Relaxed point defects in LaNi5Ge3 (Cmcm)

Each is one defect in a periodic cell, named by the atoms that it adds and removes. Nearby atoms may have rearranged, and its site needn't be the most stable one. Unless it was free, the lattice is the bulk crystal's, which may come from another functional.

One interstitial O atom (Ge30La10Ni50O), relaxed in PBEsol with the lattice free:
91
Lattice="9.3496 -6.0068 -0.0099 18.6991 0 0 0 0.019 11.7807" pbc="T T T"
Ni 7.486 -0.002 0.017
Ni 11.257 -0.002 0.017
Ge 7.495 -4.581 0.458
Ge 11.248 -4.581 0.458
Ge 14.964 -4.577 0.469
Ge 18.721 -4.564 0.462
Ge 22.478 -4.577 0.469
Ni 3.752 -2.329 0.774
Ni 7.478 -2.325 0.8
Ni 11.264 -2.325 0.8
Ni 14.99 -2.329 0.774
Ni 18.721 -2.326 0.763
Ni 1.892 -0.609 1.692
Ni 5.622 -0.599 1.708
Ni 13.121 -0.599 1.708
Ni 16.85 -0.609 1.692
Ni 9.371 -0.52 1.779
La 9.371 -4.054 2.886
La 13.113 -4.046 2.917
La 16.851 -4.047 2.929
La 20.59 -4.047 2.929
La 24.329 -4.046 2.917
Ge 3.756 -1.341 2.941
Ge 14.986 -1.341 2.941
Ge 18.721 -1.348 2.926
Ge 7.495 -1.335 2.959
Ge 11.248 -1.335 2.959
Ni 1.881 -0.627 4.175
Ni 5.626 -0.608 4.183
Ni 9.371 -0.613 4.21
Ni 13.117 -0.608 4.183
Ni 16.862 -0.627 4.175
Ni 3.757 -2.331 5.103
Ni 7.504 -2.326 5.124
Ni 11.238 -2.326 5.124
Ni 14.986 -2.331 5.103
Ni 18.721 -2.334 5.094
Ge 7.483 -4.588 5.341
Ge 11.26 -4.588 5.341
Ge 14.974 -4.578 5.384
Ge 18.721 -4.577 5.398
Ge 22.467 -4.578 5.384
Ni 3.76 -0.007 5.874
Ni 7.495 0.001 5.885
Ni 11.248 0.001 5.885
Ni 14.982 -0.007 5.874
Ni 18.721 -0.033 5.901
Ge 16.851 -1.45 6.367
Ge 20.591 -1.45 6.367
Ge 5.616 -1.438 6.357
Ge 9.371 -1.432 6.377
Ge 13.126 -1.438 6.357
Ni 9.371 -3.708 6.459
Ni 13.111 -3.689 6.64
Ni 24.33 -3.689 6.64
Ni 16.844 -3.696 6.653
Ni 20.598 -3.696 6.653
Ni 11.3 -5.394 7.537
Ni 26.141 -5.394 7.537
Ni 14.975 -5.395 7.576
Ni 18.721 -5.395 7.583
Ni 22.467 -5.395 7.576
Ge 9.371 -4.884 8.669
Ge 13.114 -4.667 8.83
Ge 16.845 -4.667 8.826
Ge 20.596 -4.667 8.826
Ge 24.328 -4.667 8.83
La 18.721 -2.059 8.83
La 3.761 -1.969 8.828
La 14.981 -1.969 8.828
La 7.445 -1.903 8.828
La 11.297 -1.903 8.828
O 9.371 -2.997 9.251
Ni 11.224 -5.434 10.041
Ni 26.218 -5.434 10.041
Ni 14.981 -5.399 10.068
Ni 18.721 -5.418 10.074
Ni 22.46 -5.399 10.068
Ni 13.099 -3.673 10.985
Ni 16.842 -3.683 10.992
Ni 20.599 -3.683 10.992
Ni 24.343 -3.673 10.985
Ni 9.371 -3.66 11.08
Ge 5.615 -1.426 11.312
Ge 13.127 -1.426 11.312
Ge 16.855 -1.438 11.29
Ge 20.587 -1.438 11.29
Ge 9.371 -1.375 11.437
Ni 3.749 0.007 11.758
Ni 14.994 0.007 11.758
Ni 18.721 -0.001 11.767
